Relaxed structures: Imma BaAg2(011) on Pm-3m CuAu3(111)

4 cells of BaAg2(011) on 4 of CuAu3(111), with [100] along [1-21]; the film is strained by −1.1% and −2.2% in the plane and +1.7% along its normal. The learned potential PET-MAD placed the film on the substrate, for up to three pairs of terminations. DFT then relaxed up to 6 Å on each side of the interface, with the rest of the substrate held and the rest of the film rigid, and the same atoms of each slab alone.

The interface (32 Ag, 60 Au, 16 Ba and 20 Cu atoms), relaxed in r2SCAN+rVV10:
128
Lattice="0 9.7949 0 -11.3102 0 0 0 0 34.56" pbc="T T F"
Au -9.912 0.812 6.623
Au -7.05 0.805 6.623
Au -4.257 0.812 6.623
Au -1.395 0.805 6.623
Au -8.477 3.287 6.623
Au -2.822 3.287 6.623
Au -9.878 5.702 6.623
Au -7.085 5.709 6.623
Au -4.223 5.702 6.623
Au -1.429 5.709 6.623
Au -11.305 8.184 6.623
Au -5.65 8.184 6.623
Cu -11.308 3.27 6.801
Cu -5.653 3.27 6.801
Cu -8.481 8.167 6.801
Cu -2.826 8.167 6.801
Au -8.483 0.01 9.002
Cu -5.661 0.004 8.975
Au -2.828 0.01 9.002
Cu -0.006 0.004 8.975
Au -9.888 2.447 9.001
Au -7.075 2.446 9.002
Au -4.233 2.447 9.001
Au -1.42 2.446 9.002
Cu -8.489 4.901 8.975
Au -5.656 4.907 9.002
Cu -2.833 4.901 8.975
Au -0.001 4.907 9.002
Au -9.903 7.343 9.002
Au -7.06 7.344 9.001
Au -4.248 7.343 9.002
Au -1.405 7.344 9.001
Cu -8.483 1.633 11.301
Au -5.655 1.633 11.301
Cu -2.828 1.633 11.301
Au 0 1.633 11.301
Au -9.896 4.081 11.301
Au -7.069 4.081 11.301
Au -4.241 4.081 11.301
Au -1.414 4.081 11.301
Au -8.483 6.53 11.301
Cu -5.655 6.53 11.301
Au -2.828 6.53 11.301
Cu 0 6.53 11.301
Au -9.896 8.979 11.301
Au -7.069 8.979 11.301
Au -4.241 8.979 11.301
Au -1.414 8.979 11.301
Au -9.9 0.809 13.599
Au -7.1 0.812 13.57
Au -4.231 0.836 13.59
Au -1.439 0.811 13.595
Au -8.498 3.242 13.61
Cu -11.3 3.251 13.572
Au -2.88 3.268 13.606
Au -7.032 5.659 13.586
Au -4.215 5.739 13.616
Au -1.388 5.676 13.648
Au -11.296 8.101 13.575
Cu -8.486 8.147 13.595
Au -5.658 8.141 13.592
Cu -2.838 8.172 13.584
Cu -5.654 3.25 13.659
Au -9.855 5.722 13.652
Cu -5.647 0.062 15.689
Cu -0.004 9.742 15.688
Au -1.399 2.534 15.881
Cu -8.454 4.767 15.856
Cu -2.836 5.016 15.862
Au -7.137 7.276 15.883
Au -1.47 7.435 15.943
Au -2.835 0.103 16.003
Au -9.927 2.346 16.001
Au -7.062 2.399 15.965
Au -11.221 4.841 15.989
Au -5.62 4.924 16.002
Au -4.275 7.451 15.986
Au -8.458 9.686 15.955
Au -4.3 2.458 16.086
Au -9.985 7.386 16.108
Ag -2.678 3.628 18.114
Ag -8.351 6.146 18.11
Ag -8.447 1.326 18.292
Ag -2.809 8.448 18.32
Ag -9.653 3.791 18.428
Ag -4 5.98 18.41
Ba -0.471 1.092 18.645
Ba -6.128 8.678 18.638
Ag -3.76 1.203 18.789
Ba -6.209 3.612 18.833
Ba -0.558 6.167 18.796
Ag -9.42 8.582 18.768
Ag -11.057 3.635 20.911
Ag -5.394 6.146 20.91
Ag -5.418 1.201 21.049
Ag -11.073 8.566 21.037
Ba -3.068 3.668 21.671
Ba -8.725 6.105 21.664
Ba -8.745 1.207 21.761
Ba -3.089 8.563 21.775
Ag -0.761 1.229 22.129
Ag -6.421 8.54 22.13
Ag -6.383 3.683 22.186
Ag -0.731 6.092 22.176
Ba -5.629 1.212 24.422
Ba -11.284 3.66 24.422
Ba -5.629 6.109 24.422
Ba -11.284 8.558 24.422
Ag -2.256 1.215 24.539
Ag -7.911 3.664 24.539
Ag -2.256 6.112 24.539
Ag -7.911 8.561 24.539
Ag -8.954 1.215 25.533
Ag -3.299 3.663 25.533
Ag -8.954 6.112 25.533
Ag -3.299 8.561 25.533
Ag -0.134 1.209 26.851
Ag -5.789 3.658 26.851
Ag -0.134 6.107 26.851
Ag -5.789 8.556 26.851
Ag -6.88 1.208 27.501
Ag -1.225 3.656 27.501
Ag -6.88 6.105 27.501
Ag -1.225 8.554 27.501
Ba -3.474 1.209 27.957
Ba -9.13 3.657 27.957
Ba -3.474 6.106 27.957
Ba -9.13 8.555 27.957

The strained slab of Imma BaAg2(011) alone (32 Ag and 16 Ba atoms), relaxed in r2SCAN+rVV10:
48
Lattice="0 9.7949 0 -11.3102 0 0 0 0 23.04" pbc="T T F"
Ba -11.029 1.21 6.794
Ba -5.374 3.659 6.794
Ba -11.029 6.108 6.794
Ba -5.374 8.556 6.794
Ag -7.635 1.21 7.214
Ag -1.98 3.659 7.214
Ag -7.635 6.108 7.214
Ag -1.98 8.556 7.214
Ag -3.053 1.21 7.901
Ag -8.708 3.659 7.901
Ag -3.053 6.108 7.901
Ag -8.708 8.556 7.901
Ag -5.544 1.21 9.195
Ag -11.199 3.659 9.195
Ag -5.544 6.108 9.195
Ag -11.199 8.557 9.195
Ag -0.916 1.21 10.245
Ag -6.571 3.659 10.245
Ag -0.916 6.108 10.245
Ag -6.571 8.556 10.245
Ba -8.855 1.21 10.337
Ba -3.2 3.658 10.337
Ba -8.855 6.107 10.337
Ba -3.2 8.556 10.337
Ba -5.652 1.208 12.704
Ba -11.307 3.656 12.704
Ba -5.652 6.105 12.704
Ba -11.307 8.554 12.704
Ag -2.279 1.211 12.821
Ag -7.934 3.66 12.821
Ag -2.279 6.109 12.821
Ag -7.934 8.557 12.821
Ag -8.976 1.211 13.816
Ag -3.321 3.659 13.816
Ag -8.976 6.108 13.816
Ag -3.321 8.557 13.816
Ag -0.156 1.205 15.133
Ag -5.811 3.654 15.133
Ag -0.156 6.103 15.133
Ag -5.811 8.552 15.133
Ag -6.903 1.204 15.783
Ag -1.248 3.652 15.783
Ag -6.903 6.101 15.783
Ag -1.248 8.55 15.783
Ba -3.497 1.205 16.239
Ba -9.152 3.653 16.239
Ba -3.497 6.102 16.239
Ba -9.152 8.551 16.239
